Relaxed crystal structures

SrZn2O3 (P212121), relaxed in r2SCAN:
{"group": "P2_12_12_1", "cell": {"a": 6.673, "b": 5.787, "c": 9.519}, "sites": [["Sr", "4a", 0.7786, 0.2682, 0.3272], ["Zn", "4a", 0.8191, 0.2276, 0.7367], ["Zn", "4a", 0.9859, 0.1508, 1.0039], ["O", "4a", 0.39, 0.5533, 0.8424], ["O", "4a", 0.739, 0.6707, 0.4341], ["O", "4a", 0.4747, 0.0065, 0.3166]]}
